Relaxed surfaces of Nb3Se8Br4 (C2/m)

Miller indices refer to the conventional cell with roughly a = 13.8 Å, b = 18.2 Å, c = 6.6 Å, beta = 92.9°. A slab's termination, or an adsorbate's site, needn't be the most stable one. Unless it was free, the lattice is the bulk crystal's, which may come from another functional.

A (110) slab (16 Br, 12 Nb and 32 Se atoms), relaxed in r2SCAN+rVV10 with the first 39 atoms held:
60
Lattice="6.6273 0 0 0.0911 11.4256 0 0 0 38.6003" pbc="T T F"
Se 6.621 3.935 12.272
Nb 6.627 1.4 13.083
Se 5.091 10.619 13.09
Se 4.669 3.108 13.195
Se 0.695 10.249 13.579
Br 2.094 5.444 14.242
Se 1.958 1.973 14.696
Br 5.38 6.249 14.825
Nb 6.627 3.756 14.864
Se 6.634 1.31 15.743
Se 3.224 8.59 15.774
Nb 3.314 6.098 16.635
Br 4.533 3.617 16.658
Se 1.345 7.805 16.812
Br 1.247 4.397 17.274
Br 5.38 10.141 17.767
Se 5.283 6.733 18.23
Nb 3.314 8.44 18.406
Br 2.094 10.921 18.384
Se 6.53 1.802 19.299
Se 3.404 5.948 19.268
Br 1.247 8.288 20.217
Nb 6.627 10.782 20.177
Se 4.578 1.139 20.346
Br 4.533 9.094 20.799
Se 5.932 4.288 21.462
Se 1.867 0.004 21.847
Nb 6.536 1.712 21.959
Se 1.536 3.918 21.951
Se 6.634 10.603 22.77
Se 6.53 7.047 23.265
Se 4.909 2.306 24.084
Nb 6.536 4.513 24.076
Se 4.578 6.221 24.188
Se 0.513 1.936 24.573
Br 2.003 8.556 25.236
Se 1.867 5.085 25.689
Br 5.289 9.362 25.818
Nb 6.536 6.868 25.858
Br 1.842 7.015 7.552
Se 0.195 10.098 8.277
Br 5.172 5.828 9.116
Nb 0.17 7.702 9.241
Se 4.827 9.429 9.284
Se 6.021 1.163 10.47
Se 2.104 8.32 10.907
Se 1.627 0.825 10.968
Nb 0.119 10.032 10.969
Se 0.121 7.483 11.803
Se 3.032 0.262 26.6
Se 6.55 4.424 26.756
Nb 3.209 9.236 27.594
Br 4.452 6.759 27.669
Se 1.239 11.002 27.743
Br 1.151 7.541 28.254
Br 4.86 2.058 29.067
Nb 3.193 0.216 29.197
Se 5.188 9.896 29.229
Se 3.219 9.237 30.232
Br 1.707 1.064 30.981

A (11-1) slab (24 Br, 18 Nb and 48 Se atoms), relaxed in r2SCAN+rVV10:
90
Lattice="11.426 0 0 -3.1643 12.7771 0 0 0 31.2708" pbc="T T F"
Br 6.002 2.311 6.752
Se 8.335 0.004 7.706
Br 1.194 6.925 7.747
Se 10.044 3.104 7.929
Se 0.807 0.021 8
Br 7.136 5.108 8.39
Se 3.693 4.739 8.553
Nb 7.653 2.386 8.671
Se 5.299 7.811 8.934
Br 2.358 9.748 9.323
Nb 10.065 0.884 9.43
Se 1.207 1.607 9.628
Nb 2.899 7.026 9.614
Se -1.115 9.432 9.603
Se 7.525 0.13 9.872
Se 0.804 12.518 10.002
Se 9.6 3.334 10.207
Se 7.128 11.107 10.255
Nb 5.338 5.598 10.387
Nb -1.72 11.826 10.466
Br 5.966 2.905 10.649
Se 2.868 4.68 10.7
Se 4.767 8.029 11.164
Nb 0.638 10.314 11.38
Br 7.807 6.278 11.478
Br 1.22 7.525 11.591
Se -1.798 9.541 11.808
Se 7.528 12.669 11.915
Se 0.015 12.767 12.161
Br 3.116 10.999 12.476
Br 5.123 5.183 13.092
Se 8.283 3.402 13.333
Se 0.769 3.509 13.7
Se -1.367 6.604 13.798
Br 6.968 8.519 14.013
Br 0.456 9.879 14.097
Nb 7.617 5.82 14.187
Se 3.57 8.161 14.282
Se 5.405 11.331 14.856
Br 5.422 0.423 14.986
Nb 9.97 4.289 15.102
Nb 2.914 10.522 15.172
Se 1.955 0.101 15.269
Se 1.113 5.035 15.405
Se 7.436 3.567 15.477
Se 3.884 3.187 15.794
Se 10.207 1.719 15.865
Se 9.365 6.653 16.002
Nb 5.242 9.009 16.099
Nb 1.35 2.465 16.169
Br 5.898 6.332 16.285
Se 2.751 8.201 16.415
Se 4.586 11.371 16.989
Nb 3.703 0.934 17.084
Br 7.7 9.653 17.173
Br 1.188 11.012 17.257
Se 1.261 0.15 17.473
Se 10.551 3.245 17.571
Se 3.038 3.352 17.938
Br 6.197 1.571 18.179
Br 5.04 8.533 18.795
Se 8.141 6.764 19.11
Se 0.628 6.862 19.356
Se -1.472 9.99 19.463
Br 6.937 12.007 19.68
Br 3.513 0.476 19.793
Nb 7.518 9.218 19.891
Se 3.389 11.503 20.107
Se 8.452 2.074 20.571
Br 5.354 3.85 20.622
Nb -1.549 7.705 20.805
Nb 5.983 1.156 20.884
Se 1.028 8.425 21.016
Se 1.72 3.421 21.064
Se 7.352 7.014 21.269
Se 3.796 6.624 21.399
Se 10.114 5.147 21.643
Se -2.155 10.1 21.668
Nb 5.257 12.505 21.656
Nb 1.255 5.871 21.841
Br 5.798 9.783 21.948
Se 2.857 11.72 22.336
Nb 3.667 4.368 22.6
Se 7.628 2.015 22.718
Br 4.184 1.646 22.88
Se 1.276 3.651 23.342
Se -0.912 6.733 23.271
Br 6.962 12.607 23.524
Se 2.985 6.75 23.565
Br 5.318 4.443 24.519

A (111) slab (24 Br, 18 Nb and 48 Se atoms), relaxed in r2SCAN+rVV10:
90
Lattice="11.426 0 0 3.0586 12.8968 0 0 0 32.1834" pbc="T T F"
Br 8.166 11.783 7.067
Se 4.909 10.916 7.449
Br 9.875 3.837 7.961
Se 6.836 2.374 8.408
Se 4.217 12.759 8.67
Nb 6.664 12.032 9.085
Se 13.243 10.456 9.162
Se 5.953 4.284 9.332
Se 11.424 7.249 9.363
Se 3.856 7.722 9.578
Br 3.627 1.673 9.796
Nb 4.38 10.396 9.942
Nb 8.397 3.771 10.016
Se 6.947 9.709 10.187
Br 9.231 12.427 10.22
Se 10.521 9.067 10.471
Br 8.244 6.311 10.717
Nb 6.13 2.161 10.909
Nb 13.067 8.475 10.977
Br 10.898 4.283 11.153
Se 8.675 1.479 11.251
Se 13.568 11.129 11.353
Se 6.14 11.381 11.597
Se 4.232 8.415 11.748
Nb 10.752 6.915 11.902
Br 4.488 3.836 12.331
Se 1.787 6.209 12.366
Se 7.881 3.228 12.523
Se 2.027 1.257 13.055
Br 5.445 0.791 13.231
Br 9.056 8.565 13.316
Se 12.511 8.103 13.486
Se 6.751 5.976 14.042
Se 1.327 3.165 14.155
Br 10.113 5.551 14.253
Se 10.275 0.977 14.722
Nb 3.771 2.436 14.661
Se 5.923 7.857 15.043
Se 11.408 10.835 14.991
Se 3.905 11.136 15.306
Br 3.611 5.063 15.478
Nb 1.407 0.912 15.559
Nb 8.41 7.202 15.635
Br 6.251 3.061 15.77
Se 3.935 0.247 16.048
Se 10.55 12.65 16.136
Br 8.234 9.836 16.413
Nb 6.075 5.695 16.548
Nb 13.077 11.985 16.624
Br 10.874 7.834 16.706
Se 10.58 1.76 16.877
Se 8.561 5.04 17.14
Se 3.076 2.062 17.193
Nb 10.713 10.46 17.523
Se 4.21 11.92 17.462
Br 4.371 7.345 17.93
Se 13.157 9.731 18.029
Se 7.734 6.921 18.141
Se 1.974 4.793 18.697
Br 5.428 4.332 18.868
Br 9.04 12.106 18.953
Se 12.458 11.639 19.129
Se 6.603 9.669 19.66
Se 12.698 6.688 19.817
Br 9.997 9.061 19.852
Nb 3.732 5.982 20.282
Se 10.253 4.482 20.436
Se 8.345 1.516 20.586
Se 0.917 1.768 20.83
Se 5.809 11.417 20.932
Br 3.586 8.614 21.03
Nb 1.418 4.422 21.206
Nb 8.355 10.736 21.274
Br 6.241 6.585 21.467
Se 3.963 3.829 21.712
Br 5.253 0.47 21.964
Se 7.538 3.188 21.996
Nb 10.105 2.501 22.241
Nb 6.088 9.126 22.167
Br 10.858 11.224 22.387
Se 10.629 5.175 22.605
Se 3.061 5.648 22.821
Se 8.532 8.613 22.851
Se 1.241 2.441 23.021
Nb 7.82 0.865 23.098
Se 10.268 0.138 23.513
Se 7.648 10.523 23.776
Br 4.61 9.06 24.223
Se 9.576 1.981 24.735
Br 6.319 1.114 25.117

A (100) slab (16 Br, 12 Nb and 32 Se atoms), relaxed in r2SCAN+rVV10:
60
Lattice="6.6273 0 0 0 18.2266 0 0 0 26.0521" pbc="T T F"
Se 3.321 0 7.412
Se 0.09 5.805 7.381
Se 0.09 12.422 7.381
Se 6.09 9.113 7.625
Br 5.484 2.433 8.054
Br 2.186 3.422 8.064
Br 2.186 14.805 8.064
Br 5.484 15.793 8.054
Se 1.699 9.113 8.219
Se 4.767 5.912 8.62
Se 4.767 12.314 8.62
Se 1.445 0 8.714
Nb 3.418 1.468 9.591
Nb 0.1 4.4 9.571
Nb 0.087 7.354 9.559
Nb 0.087 10.873 9.559
Nb 0.1 13.826 9.571
Nb 3.418 16.759 9.591
Se 5.381 0 10.496
Se 2.054 5.938 10.498
Se 2.054 12.289 10.498
Se 5.083 9.113 10.896
Br 1.349 2.452 11.124
Br 4.633 3.442 11.096
Br 4.633 14.785 11.096
Br 1.349 15.774 11.124
Se 0.687 9.113 11.504
Se 0.109 5.828 11.74
Se 0.109 12.398 11.74
Se 3.494 0 11.784
Se 6.609 3.285 14.312
Se 3.224 9.113 14.268
Se 6.609 14.942 14.312
Se 6.031 0 14.548
Br 5.369 6.661 14.928
Br 5.369 11.566 14.928
Br 2.085 5.671 14.957
Br 2.085 12.555 14.957
Se 1.635 0 15.156
Se 4.664 3.176 15.554
Se 1.337 9.113 15.556
Se 4.664 15.051 15.554
Nb 0.005 1.759 16.493
Nb 6.619 4.713 16.482
Nb 3.301 7.645 16.461
Nb 3.301 10.581 16.461
Nb 6.619 13.513 16.482
Nb 0.005 16.467 16.493
Se 5.273 9.113 17.338
Se 1.951 3.201 17.432
Se 1.951 15.025 17.432
Se 5.019 0 17.833
Br 4.533 5.691 17.988
Br 1.234 6.68 17.998
Br 1.234 11.547 17.998
Br 4.533 12.535 17.988
Se 0.629 0 18.427
Se 3.398 9.113 18.64
Se 0.002 3.309 18.671
Se 0.002 14.918 18.671

A (221) slab (24 Br, 18 Nb and 48 Se atoms), relaxed in r2SCAN+rVV10 with the first 43 atoms held:
90
Lattice="11.426 0 0 3.0057 17.3095 0 0 0 30.4007" pbc="T T F"
Br 8.298 4.291 12.027
Se 4.369 14.556 12.026
Nb 6.814 14.018 12.722
Br 6.659 16.774 12.665
Br 10.937 2.489 12.918
Nb 10.782 5.245 12.862
Se 13.313 12.704 13.305
Nb 6.124 0.407 13.47
Se 1.801 4.707 13.557
Br 9.298 14.971 13.557
Br 9.077 7.247 13.703
Se 12.549 6.875 13.985
Nb 4.459 12.872 14.086
Se 11.621 17.254 14.205
Br 4.407 2.398 14.28
Se 11.392 9.916 14.541
Se 7.816 2.05 14.593
Se 3.878 10.262 14.69
Se 6.994 12.377 14.729
Se 10.55 12.004 15.064
Se 13.665 14.12 15.102
Se 6.722 5.022 15.2
Se 6.151 14.466 15.251
Br 10.13 4.674 15.513
Se 5.922 7.127 15.588
Nb 13.084 11.509 15.707
Se 1.989 0.197 15.808
Br 8.466 17.134 16.089
Se 1.31 2.365 16.235
Br 8.245 9.41 16.236
Nb 8.413 6.665 16.323
Se 4.23 11.677 16.487
Nb 3.756 1.827 16.931
Br 3.6 4.583 16.874
Br 10.884 7.608 17.127
Nb 10.729 10.364 17.071
Se 10.255 0.514 17.514
Nb 6.071 5.526 17.679
Br 6.239 2.781 17.766
Se 1.748 9.826 17.766
Br 9.024 12.366 17.912
Se 12.496 11.994 18.194
Se 8.563 5.063 18.414
Se 5.036 7.254 7.365
Br 8.619 7.464 7.375
Se 4.424 9.462 7.785
Br 7.598 11.095 8.011
Nb 6.824 8.794 8.475
Se 1.943 7.572 9.098
Nb 4.495 7.775 9.875
Se 11.453 4.758 10.352
Se 3.956 5.178 10.539
Se 7.049 7.265 10.529
Br 10.047 0.336 10.595
Se 10.6 6.853 10.828
Se 2.258 9.01 10.879
Se 6.241 9.407 10.964
Se 9.802 17.168 11.011
Se 5.962 1.971 11.344
Br 8.412 12.692 11.289
Nb 1.707 6.396 11.501
Se 5.045 12.384 11.592
Nb 8.43 1.577 12.134
Se 4.269 6.636 12.303
Nb 1.41 0.69 18.3
Se 11.338 15.092 18.673
Se 7.755 7.171 18.812
Se 3.873 15.387 18.912
Se 3.947 0.251 18.987
Br 4.449 6.904 19.075
Se 10.617 1.917 19.309
Se 3.076 2.347 19.426
Se 10.503 17.152 19.373
Se 6.578 10.163 19.453
Se 5.866 12.353 19.646
Br 10.039 9.824 19.742
Nb 13.059 16.612 19.908
Br 8.217 14.576 20.262
Nb 8.324 11.862 20.491
Se 4.188 16.817 20.703
Nb 10.752 15.37 21.238
Br 10.806 12.735 21.414
Nb 5.946 10.945 21.837
Se 13.165 14.934 22.024
Br 5.174 8.677 22.446
Se 12.412 17.097 22.374
Se 8.347 10.369 22.663
Br 4.053 12.292 22.729
Se 7.648 12.555 22.946
Br 9.224 16.137 23.102

A (221) slab (40 Br, 30 Nb and 80 Se atoms), relaxed in r2SCAN+rVV10 with the first 46 atoms held:
150
Lattice="11.426 0 0 3.0057 17.3095 0 0 0 38.8186" pbc="T T F"
Se 1.31 2.365 16.235
Br 8.245 9.41 16.236
Nb 8.413 6.665 16.323
Se 4.23 11.677 16.487
Nb 3.756 1.827 16.931
Br 3.6 4.583 16.874
Br 10.884 7.608 17.127
Nb 10.729 10.364 17.071
Se 10.255 0.514 17.514
Nb 6.071 5.526 17.679
Br 6.239 2.781 17.766
Se 1.748 9.826 17.766
Br 9.024 12.366 17.912
Se 12.496 11.994 18.194
Nb 1.4 0.681 18.295
Se 8.563 5.063 18.414
Br 4.354 7.517 18.489
Se 7.763 7.169 18.802
Se 11.339 15.034 18.75
Se 3.935 0.187 18.938
Se 3.825 15.38 18.899
Se 10.607 1.929 19.311
Se 10.497 17.123 19.273
Se 6.669 10.14 19.409
Se 3.093 2.275 19.46
Br 10.078 9.793 19.722
Se 5.869 12.246 19.797
Nb 13.032 16.628 19.916
Se 1.936 5.316 20.017
Br 5.408 4.943 20.298
Se 12.684 7.484 20.444
Br 8.192 14.529 20.445
Nb 8.36 11.784 20.532
Se 4.177 16.796 20.696
Nb 3.703 6.946 21.14
Br 3.547 9.702 21.083
Br 10.831 12.726 21.336
Nb 10.676 15.482 21.28
Se 10.202 5.633 21.723
Nb 6.019 10.645 21.888
Br 6.186 7.9 21.975
Se 13.121 14.945 21.975
Br 5.965 0.175 22.121
Se 12.443 17.113 22.403
Nb 1.347 5.8 22.504
Se 8.51 10.182 22.623
Se 5.069 7.265 7.411
Br 8.638 7.61 7.452
Se 4.374 9.459 7.763
Br 7.478 11.212 7.99
Nb 6.786 8.897 8.504
Se 1.941 7.527 9.094
Nb 4.475 7.829 9.897
Br 9.932 1.021 10.174
Se 11.496 4.704 10.395
Se 4.004 5.23 10.615
Se 7.042 7.429 10.6
Se 10.595 6.792 10.814
Se 2.189 9.018 10.841
Se 6.144 9.549 10.972
Br 8.251 13.082 11.121
Se 9.906 17.092 11.058
Se 5.992 1.881 11.299
Nb 1.704 6.406 11.521
Se 4.927 12.601 11.587
Br 8.286 4.27 11.935
Nb 8.438 1.64 12.123
Se 4.256 14.755 12.129
Se 4.246 6.739 12.346
Br 6.704 16.817 12.574
Nb 6.699 14.179 12.778
Nb 10.793 5.237 12.885
Br 10.943 2.505 13.035
Se 13.259 12.791 13.347
Nb 6.168 0.392 13.485
Se 1.823 4.763 13.61
Br 9.066 7.228 13.691
Br 9.255 14.993 13.699
Se 12.505 6.917 13.992
Nb 4.398 12.948 14.115
Se 11.721 17.201 14.052
Br 4.473 2.407 14.272
Se 11.396 9.92 14.543
Se 6.958 12.373 14.605
Se 7.895 1.955 14.665
Se 3.844 10.316 14.651
Se 10.519 11.995 15.061
Se 6.729 5.015 15.2
Se 13.612 14.146 15.193
Se 6.149 14.427 15.351
Br 10.125 4.682 15.532
Se 5.925 7.12 15.586
Nb 13.068 11.528 15.712
Se 1.995 0.199 15.802
Br 8.461 17.144 16.11
Br 4.319 12.631 22.678
Se 8.331 2.791 22.965
Se 7.706 12.289 23.012
Se 0.776 3.181 23.069
Se 3.886 5.3 23.137
Se 7.466 4.875 23.462
Se 10.551 7.026 23.538
Se 6.584 15.375 23.557
Se 3.046 7.387 23.673
Br 9.992 14.906 23.927
Nb 9.998 4.407 24.128
Se 2.769 0.132 24.173
Se 1.931 10.412 24.257
Br 5.369 10.09 24.539
Se 12.636 12.581 24.598
Br 5.175 2.343 24.653
Nb 8.314 16.922 24.756
Se 1.14 4.571 24.884
Br 3.523 14.826 25.142
Nb 3.656 12.103 25.334
Nb 7.649 3.264 25.491
Br 7.779 0.523 25.597
Se 10.191 10.717 25.891
Nb 6.03 15.682 26.089
Se 10.094 2.715 26.212
Br 5.968 5.292 26.232
Br 6.138 13.061 26.279
Se 9.417 4.89 26.618
Nb 12.741 10.976 26.719
Se 8.505 15.335 26.861
Se 8.283 8.014 27.054
Se 4.619 0.112 27.229
Se 12.236 8.373 27.408
Se 3.844 10.599 27.45
Se 10.478 12.192 27.641
Se 7.404 10.08 27.681
Se 3.47 3.126 27.789
Se 2.941 12.7 27.805
Se 2.762 5.326 27.914
Br 4.443 16.559 27.86
Br 6.915 2.784 28.159
Nb 9.945 9.585 28.308
Br 5.112 7.546 28.527
Nb 5.202 4.844 28.822
Se 12.477 9.867 29.158
Nb 7.612 8.347 29.59
Br 7.669 5.717 29.797
Nb 2.787 3.971 30.138
Se 10.006 7.961 30.465
Se 9.21 10.12 30.739
Br 1.985 1.729 30.788
Se 5.165 3.401 31.028
Br 12.306 5.349 30.953
Se 4.475 5.597 31.244
Br 6.017 9.123 31.394

A (112) slab (32 Br, 24 Nb and 64 Se atoms), relaxed in r2SCAN+rVV10 with the first 54 atoms held:
120
Lattice="11.426 0 0 6.17 23.0321 0 0 0 30.5957" pbc="T T F"
Br 13.996 17.976 12.556
Se 6.722 6.341 12.69
Se 12.549 8.557 12.69
Br 9.077 9.023 12.658
Br 10.13 5.878 12.761
Br 11.357 19.972 12.799
Nb 1.4 1.014 12.898
Se 3.935 0.248 13.165
Se 13.661 22.784 13.241
Nb 16.196 22.018 13.508
Br 6.239 3.06 13.607
Br 7.466 17.154 13.645
Br 8.519 14.01 13.748
Se 5.047 14.475 13.716
Se 10.874 16.691 13.716
Br 3.6 5.056 13.85
Nb 13.84 20.312 14.02
Se 5.922 7.889 14.168
Se 16.285 19.481 14.307
Se 7.341 21.73 14.252
Se 10.607 1.5 14.433
Nb 8.413 7.099 14.53
Se 3.093 1.708 14.747
Se 11.392 10.795 14.822
Nb 6.071 5.403 15.039
Se 3.878 11.002 15.136
Se 13.313 13.805 15.317
Se 4.369 16.054 15.263
Se 8.563 4.614 15.401
Nb 6.814 15.223 15.549
Br 10.884 7.447 15.719
Br 12.135 21.525 15.821
Br 13.189 18.381 15.924
Se 9.78 18.844 15.853
Se 15.607 21.06 15.853
Br 8.245 9.443 15.962
Nb 4.459 13.517 16.062
Se 6.994 12.751 16.328
Se 10.55 12.255 16.404
Nb 13.084 11.489 16.671
Br 4.354 6.625 16.809
Br 9.298 15.563 16.77
Br 5.408 3.48 16.911
Se 1.936 3.946 16.88
Se 7.763 6.162 16.879
Br 6.659 17.559 17.013
Nb 10.729 9.783 17.183
Se 8.98 20.392 17.332
Se 4.23 11.201 17.415
Se 13.174 8.952 17.47
Se 13.665 14.003 17.596
Nb 11.472 19.602 17.693
Se 6.151 14.211 17.91
Se 8.281 0.265 17.985
Br 8.077 13.745 7.29
Se 4.795 12.875 7.538
Se 11.384 8.928 8.522
Se 3.76 9.286 8.766
Se 13.183 12.055 9.206
Se 4.19 14.345 9.223
Nb 6.63 13.503 9.344
Br 12.879 18.395 9.404
Br 9.263 6.417 9.505
Se 9.88 16.813 9.513
Se 6.901 10.962 9.771
Nb 4.339 11.729 9.83
Se 10.454 10.367 10.077
Br 5.097 3.492 10.446
Nb 13.038 9.647 10.388
Br 9.24 13.625 10.494
Se 2.08 1.89 10.557
Br 6.686 15.777 10.663
Nb 10.697 7.951 10.903
Se 9.015 18.438 10.894
Se 13.122 7.04 11.004
Se 4.206 9.327 11.03
Nb 11.461 17.742 11.402
Se 13.599 12.081 11.485
Se 6.188 12.207 11.608
Se 14.491 21.3 11.666
Nb 9.173 15.972 11.872
Se 1.308 3.551 11.979
Se 6.992 21.528 11.982
Se 11.704 15.237 12.121
Se 10.258 1.291 12.152
Nb 3.714 2.782 12.445
Se 0.881 0.454 18.209
Nb 9.164 17.885 18.169
Se 10.229 3.182 18.511
Se 12.689 5.494 18.456
Se 11.614 17.127 18.632
Nb 3.722 4.691 18.705
Br 13.967 19.786 18.922
Se 12.472 10.52 19.021
Br 9 10.957 18.985
Br 10.133 7.783 19.089
Se 6.57 8.481 19.063
Br 11.379 21.939 19.074
Nb 1.406 2.944 19.219
Se 3.948 2.235 19.517
Nb 10.085 0.819 19.789
Se 7.518 1.546 19.775
Br 6.265 4.962 19.924
Se 10.787 18.733 20.052
Br 3.611 7.038 20.155
Br 7.567 17.913 20.157
Nb 13.981 22.052 20.261
Se 1.234 0.579 20.493
Se 16.431 21.254 20.47
Se 10.631 3.323 20.781
Nb 8.49 8.883 20.809
Se 6.014 9.785 20.898
Se 3.08 3.709 21.073
Nb 6.163 7.185 21.311
Se 8.632 6.462 21.793
Se 15.753 22.759 22.096
Br 10.08 10.312 22.161
Br 12.506 21.745 22.285
Se 7.761 8.069 23.186
Br 4.793 6.448 23.306

A (001) slab (16 Br, 12 Nb and 32 Se atoms), relaxed in r2SCAN+rVV10 with the first 22 atoms held:
60
Lattice="11.426 0 0 -3.1114 10.9942 0 0 0 28.84" pbc="T T F"
Se 2.81 3.716 12.659
Nb 5.302 4.577 12.778
Nb 2.96 6.348 12.778
Se 5.451 7.208 12.896
Br 7.773 4.586 14.017
Br 2.296 8.728 14.017
Se 8.281 1.122 14.121
Se -1.176 8.273 14.121
Se 0.766 1.013 14.481
Br 5.134 2.744 14.823
Br 1.243 5.687 14.823
Se 4.651 6.15 14.758
Se 7.09 9.376 15.461
Se 7.438 0.178 16.056
Nb 9.973 0.989 16.091
Nb 7.617 2.77 16.091
Se 10.063 3.649 16.126
Se -1.854 7.206 16.056
Nb 0.591 8.084 16.091
Nb -1.764 9.865 16.091
Se 0.771 10.676 16.126
Se 1.118 1.479 16.721
Se 8.265 1.073 7.608
Se -1.218 8.245 7.608
Se 0.7 0.925 7.839
Br 6.096 3.718 7.843
Br 1.918 6.878 7.843
Se 7.085 9.368 9.069
Se 9.987 3.663 9.269
Se 0.805 10.607 9.269
Nb 10.001 1.004 9.54
Nb -1.757 9.896 9.54
Se 7.453 0.144 9.566
Nb 7.592 2.698 9.602
Se -1.891 7.21 9.566
Nb 0.529 8.04 9.602
Se 1.172 1.55 10.009
Se 3.613 4.778 10.78
Br 7.031 5.207 10.778
Br 3.095 8.183 10.778
Se 7.533 9.96 11.262
Se 9.55 2.794 11.388
Se 0.088 9.95 11.388
Br 5.89 2.153 11.557
Br 0.468 6.254 11.557
Br 7.011 5.239 17.347
Br 3.132 8.173 17.347
Se 3.446 4.557 17.511
Se 7.444 9.843 17.692
Se 9.359 2.593 18.064
Se -0.054 9.711 18.064
Br 5.886 2.162 18.152
Br 0.477 6.252 18.152
Nb 5.362 4.666 19.307
Nb 3.029 6.43 19.307
Se 2.887 3.817 19.635
Se 5.494 7.265 19.588
Br 6.978 3.705 20.999
Br 1.664 7.724 20.999
Se 4.613 6.099 21.363

A (311) slab (24 Br, 18 Nb and 48 Se atoms), relaxed in r2SCAN+rVV10:
90
Lattice="13.2545 0 0 -4.0818 17.0877 0 0 0 27.1067" pbc="T T F"
Se 2.587 1.263 7.384
Se 0.984 2.931 7.485
Br 5.322 3.231 7.841
Se 12.501 0.088 7.975
Se 3.599 8.896 8.052
Se 5.258 7.322 8.25
Br 7.691 9.693 8.287
Br 2.086 5.768 8.657
Se 7.504 13.695 8.714
Se 5.783 15.241 8.748
Nb 3.059 3.336 8.969
Br 4.446 11.93 9.226
Nb 1.125 1.197 9.535
Nb 5.54 9.558 9.626
Se 11.648 1.352 9.715
Se -2.595 15.609 10.033
Nb 7.939 15.781 10.221
Nb 3.612 7.456 10.27
Br 1.142 8.643 10.328
Br 4.633 4.965 10.673
Nb 5.932 13.719 10.845
Se 3.39 1.629 10.882
Br 3.432 14.857 10.94
Se -0.622 5.581 11.11
Se 11.052 7.27 11.094
Se 1.644 3.141 11.194
Br 7.075 11.255 11.21
Se 9.269 4.439 11.622
Se 5.835 7.923 11.653
Se 0.174 13.437 11.697
Se 4.141 9.474 11.835
Se 1.804 11.837 11.774
Se -3.401 16.886 11.777
Br -1.29 10.161 12.302
Se 8.04 14.135 12.3
Se 8.304 1.045 12.395
Se 6.582 2.587 12.372
Se 6.467 15.824 12.36
Br 2.355 6.516 12.57
Nb -0.134 7.689 12.629
Br 1.085 16.394 12.935
Nb 11.091 5.624 13.203
Br 4.734 12.799 13.197
Se 8.355 5.769 13.278
Nb 2.239 13.929 13.264
Se 11.435 2.978 13.829
Nb 0.215 11.905 13.843
Nb 8.699 3.124 13.904
Br -2.28 13.036 13.91
Br 1.37 9.441 14.171
Nb 6.67 1.058 14.478
Br 4.181 2.232 14.537
Se -0.046 6.16 14.734
Se -1.768 7.702 14.712
Se 9.242 10.01 14.747
Se 7.669 11.7 14.806
Br 3.744 15.674 14.805
Se 5.855 8.949 15.329
Se 0.65 13.998 15.332
Se -1.687 16.361 15.271
Se 2.281 12.398 15.409
Se 0.701 0.824 15.453
Se 10.521 4.308 15.485
Se 4.892 5.606 15.912
Br 8.634 14.579 15.897
Se 8.739 1.477 16.013
Se 7.158 3.166 15.997
Se 3.146 7.119 16.225
Br -0.978 10.978 16.166
Nb 9.777 12.116 16.262
Br 1.903 3.782 16.434
Br 5.394 0.104 16.779
Nb 2.924 1.291 16.836
Nb 7.769 10.053 16.886
Se 5.049 10.226 17.074
Se 8.143 7.395 17.392
Nb -3.086 16.277 17.481
Nb 5.411 7.55 17.572
Br -1.992 13.905 17.881
Nb 3.477 5.411 18.138
Br 4.45 2.979 18.45
Se 9.926 10.594 18.359
Se 8.204 12.14 18.393
Br 8.018 16.142 18.82
Se 1.278 1.425 18.857
Se 7.29 8.659 19.132
Se -1.144 16.939 19.055
Br 1.214 5.516 19.266
Se 5.552 5.816 19.622
Se 3.949 7.484 19.723

A (310) slab (24 Br, 18 Nb and 48 Se atoms), relaxed in r2SCAN+rVV10 with the first 46 atoms held:
90
Lattice="6.6273 0 0 0.0911 28.1951 0 0 0 30.9548" pbc="T T F"
Se 6.621 15.017 11.845
Br 2.094 12.536 11.902
Nb 3.314 7.413 12.172
Nb 3.314 10.26 12.89
Se 6.023 18.15 12.868
Se 4.669 14.815 13.067
Se 6.634 2.657 13.217
Br 4.533 5.138 13.16
Br 1.247 6.096 13.424
Se 5.283 8.62 13.393
Se 1.627 18 13.462
Se 6.621 21.394 13.452
Nb 6.627 13.108 13.607
Nb 6.627 15.971 14.329
Br 1.247 10.827 14.616
Se 4.669 20.993 14.625
Se 3.404 8.302 14.655
Br 2.094 23.552 14.678
Br 4.533 11.796 14.839
Se 1.958 14.355 14.892
Br 5.38 24.521 14.901
Se 3.224 27.046 14.862
Nb 6.627 19.376 15.188
Nb 6.627 22.24 15.909
Br 5.289 1.056 16.093
Se 6.634 13.953 16.064
Se 5 17.347 16.054
Se 1.345 26.728 16.124
Se 6.53 4.496 16.3
Br 2.003 2.015 16.357
Se 1.958 20.533 16.449
Se 0.604 17.197 16.649
Nb 3.314 25.087 16.627
Se 5.932 7.629 17.323
Nb 3.314 27.934 17.345
Se 4.578 4.294 17.522
Br 4.533 22.811 17.615
Se 6.634 20.33 17.672
Se 5.283 26.293 17.848
Se 1.536 7.479 17.917
Se 6.53 10.873 17.907
Br 1.247 23.77 17.879
Nb 6.536 2.586 18.062
Nb 6.536 5.45 18.784
Br 1.156 0.306 19.071
Se 3.404 25.975 19.11
Se 0.263 25.512 7.372
Br 1.956 22.421 7.915
Se 6.043 0.459 8.415
Se 4.891 25.26 8.55
Se 1.65 0.364 9.013
Se 6.615 3.741 8.988
Nb 0.255 23.683 9.195
Br 5.283 21.881 9.791
Nb 0.159 26.502 9.875
Se 4.67 3.318 10.165
Br 2.082 5.883 10.223
Br 5.379 6.84 10.446
Se 3.228 9.371 10.416
Se 2.16 24.929 10.507
Nb 6.631 1.708 10.726
Nb 6.623 4.571 11.453
Br 5.385 11.584 11.644
Se 0.17 24.482 11.639
Se 5.104 27.853 11.577
Se 1.345 9.055 11.668
Se 1.956 2.866 11.994
Se 0.702 27.735 12.195
Se 4.578 10.47 19.081
Br 2.006 13.007 19.08
Se 3.13 16.453 19.075
Br 4.453 1.274 19.293
Se 1.864 3.833 19.347
Br 5.293 13.99 19.282
Nb 6.541 8.864 19.648
Nb 6.533 11.739 20.35
Se 1.232 16.251 20.374
Se 6.544 3.421 20.525
Se 4.928 6.831 20.516
Br 4.839 19.156 20.662
Se 1.855 10.038 20.922
Nb 3.213 14.6 20.962
Se 0.537 6.688 21.091
Nb 3.235 17.446 21.483
Br 4.455 12.381 22.046
Se 6.525 9.847 22.139
Se 5.186 15.895 22.172
Br 1.153 13.324 22.262
Br 1.69 18.863 22.797
Se 3.238 15.649 23.383
